Relaxed structures: Pm-3m SrHg(110) on P4/mmm CoPt(001)

2 cells of SrHg(110) on 6 of CoPt(001), with [1-10] along [100]; the film is strained by +1.5% and −4.3% in the plane and +0.6% along its normal. The learned potential PET-MAD placed the film on the substrate, for up to three pairs of terminations. DFT then relaxed up to 6 Å on each side of the interface, with the rest of the substrate held and the rest of the film rigid, and the same atoms of each slab alone.

The interface (24 Co, 10 Hg, 24 Pt and 10 Sr atoms), relaxed in r2SCAN+rVV10:
68
Lattice="5.3438 0 0 0 8.0157 0 0 0 40.32" pbc="T T F"
Co 0 0 6.767
Co 2.672 0 6.767
Co 0 2.672 6.767
Co 2.672 2.672 6.767
Co 0 5.344 6.767
Co 2.672 5.344 6.767
Pt 1.336 1.336 8.623
Pt 4.008 1.336 8.623
Pt 1.336 4.008 8.623
Pt 4.008 4.008 8.623
Pt 1.336 6.68 8.623
Pt 4.008 6.68 8.623
Co 0 0 10.478
Co 2.672 0 10.478
Co 0 2.672 10.478
Co 2.672 2.672 10.478
Co 0 5.344 10.478
Co 2.672 5.344 10.478
Pt 1.336 1.336 12.334
Pt 4.008 1.336 12.334
Pt 1.336 4.008 12.334
Pt 4.008 4.008 12.334
Pt 1.336 6.68 12.334
Pt 4.008 6.68 12.334
Co 0 0 14.189
Co 2.672 0 14.189
Co 0 2.672 14.189
Co 2.672 2.672 14.189
Co 0 5.344 14.189
Co 2.672 5.344 14.189
Pt 1.333 1.335 16.039
Pt 4.01 1.335 16.039
Pt 1.336 4.003 16.041
Pt 4.008 4.003 16.041
Pt 1.336 6.683 16.04
Pt 4.007 6.683 16.04
Co 2.671 0.045 17.917
Co 5.343 0.023 17.928
Co 2.671 2.625 17.922
Co 5.343 2.645 17.928
Co 0 5.343 17.907
Co 2.671 5.34 17.859
Pt 1.342 4.009 19.67
Pt 3.999 4.009 19.67
Pt 1.344 6.675 19.669
Pt 3.998 6.675 19.669
Pt 1.327 1.333 19.777
Pt 4.014 1.333 19.777
Hg 2.669 5.298 21.916
Hg 2.669 1.241 22.208
Sr 5.34 3.208 22.203
Sr 5.34 7.324 22.228
Sr 2.666 3.274 24.96
Sr 2.666 7.256 24.972
Hg 5.338 1.262 25.106
Hg 5.338 5.261 25.088
Hg 2.666 1.256 27.754
Sr 5.338 3.26 27.754
Hg 2.666 5.264 27.754
Sr 5.338 7.268 27.754
Sr 2.668 3.26 30.505
Sr 2.668 7.268 30.505
Hg 5.341 1.26 30.703
Hg 5.341 5.268 30.703
Hg 2.671 1.255 33.145
Hg 2.671 5.263 33.145
Sr 0 3.262 33.51
Sr 0 7.269 33.51

The strained slab of Pm-3m SrHg(110) alone (10 Hg and 10 Sr atoms), relaxed in r2SCAN+rVV10:
20
Lattice="5.3438 0 0 0 8.0157 0 0 0 25.6" pbc="T T F"
Sr 5.341 3.257 7.091
Sr 5.341 7.264 7.091
Hg 2.67 1.252 7.515
Hg 2.67 5.26 7.515
Hg 5.339 1.253 9.875
Hg 5.339 5.261 9.875
Sr 2.667 3.256 10.087
Sr 2.667 7.264 10.087
Hg 2.665 1.251 12.799
Sr 5.337 3.255 12.799
Hg 2.665 5.259 12.799
Sr 5.337 7.263 12.799
Sr 2.668 3.255 15.55
Sr 2.668 7.263 15.55
Hg 5.341 1.255 15.749
Hg 5.341 5.263 15.749
Hg 2.671 1.25 18.191
Hg 2.671 5.258 18.191
Sr 0 3.257 18.555
Sr 0 7.264 18.555

The interface (24 Co, 10 Hg, 24 Pt and 10 Sr atoms), relaxed in r2SCAN+rVV10:
68
Lattice="5.3438 0 0 0 8.0157 0 0 0 40.32" pbc="T T F"
Pt 1.336 1.336 6.858
Pt 4.008 1.336 6.858
Pt 1.336 4.008 6.858
Pt 4.008 4.008 6.858
Pt 1.336 6.68 6.858
Pt 4.008 6.68 6.858
Co 0 0 8.714
Co 2.672 0 8.714
Co 0 2.672 8.714
Co 2.672 2.672 8.714
Co 0 5.344 8.714
Co 2.672 5.344 8.714
Pt 1.336 1.336 10.569
Pt 4.008 1.336 10.569
Pt 1.336 4.008 10.569
Pt 4.008 4.008 10.569
Pt 1.336 6.68 10.569
Pt 4.008 6.68 10.569
Co 0 0 12.425
Co 2.672 0 12.425
Co 0 2.672 12.425
Co 2.672 2.672 12.425
Co 0 5.344 12.425
Co 2.672 5.344 12.425
Pt 1.336 1.336 14.281
Pt 4.008 1.336 14.281
Pt 1.336 4.008 14.281
Pt 4.008 4.008 14.281
Pt 1.336 6.68 14.281
Pt 4.008 6.68 14.281
Co -0.001 2.711 16.129
Co 2.68 2.704 16.126
Co 2.689 5.343 16.145
Co 5.324 5.343 16.144
Co 2.669 7.982 16.128
Co 5.333 7.99 16.124
Pt 1.333 1.339 17.888
Pt 4.005 1.338 17.927
Pt 1.357 4.02 18.008
Pt 4.028 4.005 18.04
Pt 1.312 6.673 17.997
Pt 3.984 6.69 18.035
Co 0.004 0.025 19.791
Co 2.643 0.049 19.784
Co 0.015 2.626 19.788
Co 2.667 2.647 19.792
Co 5.325 5.337 19.86
Co 2.691 5.373 19.859
Hg 1.328 1.374 21.86
Hg 1.327 5.439 22.137
Sr 4 3.44 22.356
Sr 3.994 7.394 22.375
Sr 1.321 3.414 24.981
Sr 1.319 7.44 24.992
Hg 3.991 1.422 25.13
Hg 3.991 5.421 25.137
Hg 1.319 1.418 27.784
Sr 3.991 3.422 27.784
Hg 1.319 5.426 27.784
Sr 3.991 7.43 27.784
Sr 1.321 3.422 30.535
Sr 1.321 7.429 30.535
Hg 3.994 1.422 30.733
Hg 3.994 5.43 30.733
Hg 1.324 1.417 33.175
Hg 1.324 5.425 33.175
Sr 3.997 3.423 33.54
Sr 3.997 7.431 33.54
